Relaxed point defects in BiSb3F20 (C2)

Each is one defect in a periodic cell, named by the atoms that it adds and removes. Nearby atoms may have rearranged, and its site needn't be the most stable one. Unless it was free, the lattice is the bulk crystal's, which may come from another functional.

One Bi vacancy (Bi3F80Sb12, net moment 1 μB), relaxed in r2SCAN+rVV10:
95
Lattice="-5.4614 7.0135 4.9042 -5.4614 -7.0135 4.9042 -3.0833 0 19.4237" pbc="T T T"
F -0.842 -0.972 1.131
F -1.712 0.31 3.215
F -4.186 0.029 4.321
F -4.235 -2.693 4.374
F -4.009 3.021 4.371
F -2.028 1.656 5.5
F -2.155 -1.252 5.679
Sb -3.407 2.943 6.127
F -4.742 -1.39 6.596
F -4.532 1.562 6.627
F -4.445 4.393 6.624
F -4.595 -4.108 6.957
F -7.186 -4.007 7.7
F -2.423 0.248 7.994
F -7.101 1.627 8.074
F -7.142 -1.388 8.153
F -7.253 4.407 8.172
Sb -8.299 2.924 8.646
F -5.012 0.009 9.125
F -5.078 -2.725 9.18
F -4.771 2.966 9.165
F -9.584 1.699 9.274
Sb -6.28 -1.173 9.779
Bi -6.269 6.946 9.805
F -2.801 1.643 10.309
F -7.446 -2.739 10.373
F -7.588 -0.023 10.416
F -7.609 3.008 10.39
F -2.915 -1.251 10.464
Sb -4.176 2.958 10.921
F -10.7 -0.124 11.15
F -5.455 -1.373 11.424
F -5.233 4.421 11.377
F -5.301 1.586 11.451
F -5.334 -4.031 11.811
F -7.897 -4.064 12.616
F -3.189 0.253 12.817
F -8.001 1.556 12.939
F -7.803 -1.389 12.958
F -8.04 4.389 12.974
Sb -9.112 2.949 13.457
F -10.367 -1.195 13.866
F -5.731 0.008 13.978
F -5.524 2.969 14.021
F -5.809 -2.73 14.051
F -10.487 1.649 14.095
Sb -7.01 -1.173 14.615
Bi -7.01 6.945 14.614
F -3.534 1.649 15.135
F -8.211 -2.73 15.178
F -8.496 2.969 15.207
F -8.29 0.008 15.251
F -3.653 -1.195 15.362
Sb -4.909 2.949 15.772
F -6.217 -1.389 16.272
F -6.019 1.556 16.29
F -5.98 4.389 16.255
F -10.831 0.253 16.412
F -6.123 -4.064 16.614
F -8.686 -4.031 17.418
F -8.566 -1.373 17.806
F -8.72 1.585 17.778
F -8.787 4.42 17.852
F -3.317 -0.125 18.078
Sb -9.845 2.958 18.308
F -11.106 -1.251 18.765
F -6.433 -0.023 18.813
F -6.411 3.008 18.837
F -6.575 -2.739 18.855
F -11.22 1.643 18.92
Sb -7.741 -1.173 19.45
Bi -7.751 6.946 19.423
F -8.942 -2.725 20.049
F -4.437 1.699 19.954
F -9.009 0.009 20.104
F -9.25 2.966 20.064
Sb -5.722 2.924 20.582
F -6.878 -1.388 21.076
F -6.768 4.407 21.055
F -11.598 0.249 21.235
F -6.92 1.628 21.155
F -6.835 -4.007 21.528
F -9.425 -4.107 22.272
F -9.278 -1.39 22.633
F -9.489 1.562 22.602
F -9.576 4.393 22.605
Sb -10.614 2.943 23.102
F -11.866 -1.251 23.549
F -11.993 1.656 23.73
Sb -8.552 -1.181 24.326
F -9.785 -2.693 24.854
F -9.834 0.029 24.907
F -10.011 3.021 24.859
F -12.307 0.309 26.013
F -13.175 -0.974 28.097
